Relaxed surfaces of MnRh3SiGa (P3m1)

Miller indices refer to the conventional cell with roughly a = 4.2 Å, c = 5.2 Å. A slab's termination, or an adsorbate's site, needn't be the most stable one. Unless it was free, the lattice is the bulk crystal's, which may come from another functional.

A (01-12) slab (4 Ga, 4 Mn, 12 Rh and 4 Si atoms, net moment 17.7 μB), relaxed in RPBE with the first 12 atoms held:
24
Lattice="4.2612 0 0 0 9.0879 0 0 0 21.0113" pbc="T T F"
Ga 2.131 0.042 9.336
Rh 0 4.596 9.323
Rh 0 1.414 9.535
Mn 2.131 2.98 9.464
Si 2.131 5.967 9.522
Rh 0 7.504 9.491
Ga 0 3.04 11.489
Rh 2.131 7.593 11.476
Rh 2.131 1.413 11.645
Mn 0 5.977 11.617
Rh 2.131 4.411 11.688
Si 0 8.964 11.675
Ga 0 6.024 6.932
Mn 0 8.985 7.173
Rh 2.131 1.618 7.354
Si 0 2.955 7.411
Rh 2.131 4.481 7.402
Rh 2.131 7.334 7.523
Rh 0 1.543 13.542
Rh 0 7.538 13.608
Rh 0 4.372 13.697
Si 2.131 2.89 13.76
Ga 2.131 6.062 13.817
Mn 2.131 9.074 13.972

A (01-12) slab (4 Ga, 4 Mn, 12 Rh and 4 Si atoms, net moment 17.7 μB), relaxed in RPBE with the first 12 atoms held:
24
Lattice="4.2612 0 0 0 9.0879 0 0 0 21.0113" pbc="T T F"
Ga 0 6.024 5.682
Mn 0 8.985 5.923
Rh 2.131 1.618 6.104
Si 0 2.955 6.161
Rh 2.131 4.481 6.152
Rh 2.131 7.334 6.273
Ga 2.131 0.042 8.086
Rh 0 4.596 8.073
Mn 2.131 2.98 8.214
Rh 0 7.504 8.241
Rh 0 1.414 8.285
Si 2.131 5.967 8.272
Ga 0 3.079 10.191
Rh 2.131 7.59 10.236
Rh 2.131 1.387 10.336
Rh 2.131 4.511 10.346
Mn 0 6.001 10.371
Si 0 8.991 10.396
Rh 0 1.57 12.242
Rh 0 7.569 12.347
Rh 0 4.379 12.397
Si 2.131 2.908 12.464
Ga 2.131 6.078 12.555
Mn 2.131 0.019 12.703

A (01-12) slab (4 Ga, 4 Mn, 12 Rh and 4 Si atoms, net moment 17.7 μB), relaxed in RPBE with the first 12 atoms held:
24
Lattice="4.2612 0 0 0 9.0879 0 0 0 21.0113" pbc="T T F"
Mn 2.131 9.074 5.789
Ga 2.131 6.062 5.944
Si 2.131 2.89 6.001
Rh 0 4.372 6.064
Rh 0 1.543 6.22
Rh 0 7.538 6.153
Rh 2.131 1.413 8.117
Rh 2.131 4.411 8.073
Mn 0 5.977 8.145
Si 0 8.964 8.086
Ga 0 3.04 8.272
Rh 2.131 7.593 8.285
Rh 0 1.399 10.232
Si 2.131 5.947 10.219
Rh 0 7.536 10.216
Mn 2.131 2.974 10.258
Rh 0 4.598 10.359
Ga 2.131 9.076 10.45
Rh 2.131 7.29 12.226
Si 0 2.957 12.314
Rh 2.131 4.464 12.312
Rh 2.131 1.614 12.384
Mn 0 8.963 12.581
Ga 0 5.989 12.819

A (01-12) slab with C added as an adsorbate (1 C, 8 Ga, 8 Mn, 24 Rh and 8 Si atoms, net moment 34.7 μB), relaxed in RPBE with the first 24 atoms held:
49
Lattice="8.5224 0 0 0 9.0879 0 0 0 21.0113" pbc="T T F"
Mn 2.131 9.074 5.789
Mn 6.392 9.074 5.789
Ga 2.131 6.062 5.944
Ga 6.392 6.062 5.944
Si 2.131 2.89 6.001
Si 6.392 2.89 6.001
Rh 0 4.372 6.064
Rh 4.261 4.372 6.064
Rh 0 1.543 6.22
Rh 4.261 1.543 6.22
Rh 0 7.538 6.153
Rh 4.261 7.538 6.153
Rh 2.131 1.413 8.117
Rh 6.392 1.413 8.117
Rh 2.131 4.411 8.073
Rh 6.392 4.411 8.073
Mn 0 5.977 8.145
Mn 4.261 5.977 8.145
Si 0 8.964 8.086
Si 4.261 8.964 8.086
Ga 0 3.04 8.272
Ga 4.261 3.04 8.272
Rh 2.131 7.593 8.285
Rh 6.392 7.593 8.285
Mn 2.131 2.983 10.247
Si 2.131 5.927 10.16
Si 6.392 5.962 10.213
Rh 0.034 7.536 10.239
Rh 4.227 7.536 10.239
Rh 0.026 1.401 10.254
Rh 4.236 1.401 10.254
Mn 6.392 2.964 10.254
Ga 6.392 0.001 10.447
Rh 4.278 4.602 10.354
Rh 8.505 4.602 10.354
Ga 2.131 9.079 10.445
Rh 2.131 4.513 12.239
Rh 6.392 7.325 12.219
Si 4.297 2.988 12.307
Si 8.487 2.988 12.307
Rh 6.392 4.465 12.317
Rh 2.131 7.255 12.319
Rh 6.392 1.601 12.389
Rh 2.131 1.735 12.473
Mn 0.027 8.982 12.656
Mn 4.235 8.982 12.656
Ga 4.304 5.987 12.801
Ga 8.48 5.987 12.801
C 2.131 9.017 13.071

A (01-12) slab (8 Ga, 8 Mn, 24 Rh and 8 Si atoms, net moment 35.1 μB), relaxed in RPBE with the first 24 atoms held:
48
Lattice="8.5224 0 0 0 9.0879 0 0 0 21.0113" pbc="T T F"
Mn 2.131 9.074 5.789
Mn 6.392 9.074 5.789
Ga 2.131 6.062 5.944
Ga 6.392 6.062 5.944
Si 2.131 2.89 6.001
Si 6.392 2.89 6.001
Rh 0 4.372 6.064
Rh 4.261 4.372 6.064
Rh 0 1.543 6.22
Rh 4.261 1.543 6.22
Rh 0 7.538 6.153
Rh 4.261 7.538 6.153
Rh 2.131 1.413 8.117
Rh 6.392 1.413 8.117
Rh 2.131 4.411 8.073
Rh 6.392 4.411 8.073
Mn 0 5.977 8.145
Mn 4.261 5.977 8.145
Si 0 8.964 8.086
Si 4.261 8.964 8.086
Ga 0 3.04 8.272
Ga 4.261 3.04 8.272
Rh 2.131 7.593 8.285
Rh 6.392 7.593 8.285
Rh 0 1.4 10.234
Rh 4.261 1.4 10.234
Si 2.131 5.946 10.216
Si 6.392 5.947 10.217
Rh 0 7.537 10.215
Rh 4.261 7.537 10.215
Mn 2.131 2.975 10.258
Mn 6.392 2.975 10.257
Rh 0.001 4.598 10.36
Rh 4.26 4.598 10.36
Ga 2.131 9.076 10.449
Ga 6.392 9.075 10.448
Rh 2.131 7.29 12.224
Rh 6.392 7.291 12.225
Si 0 2.961 12.313
Si 4.262 2.961 12.313
Rh 2.131 4.465 12.313
Rh 6.392 4.464 12.312
Rh 2.131 1.613 12.383
Rh 6.392 1.612 12.382
Mn 0 8.959 12.58
Mn 4.261 8.959 12.58
Ga 0 5.989 12.826
Ga 4.261 5.989 12.826
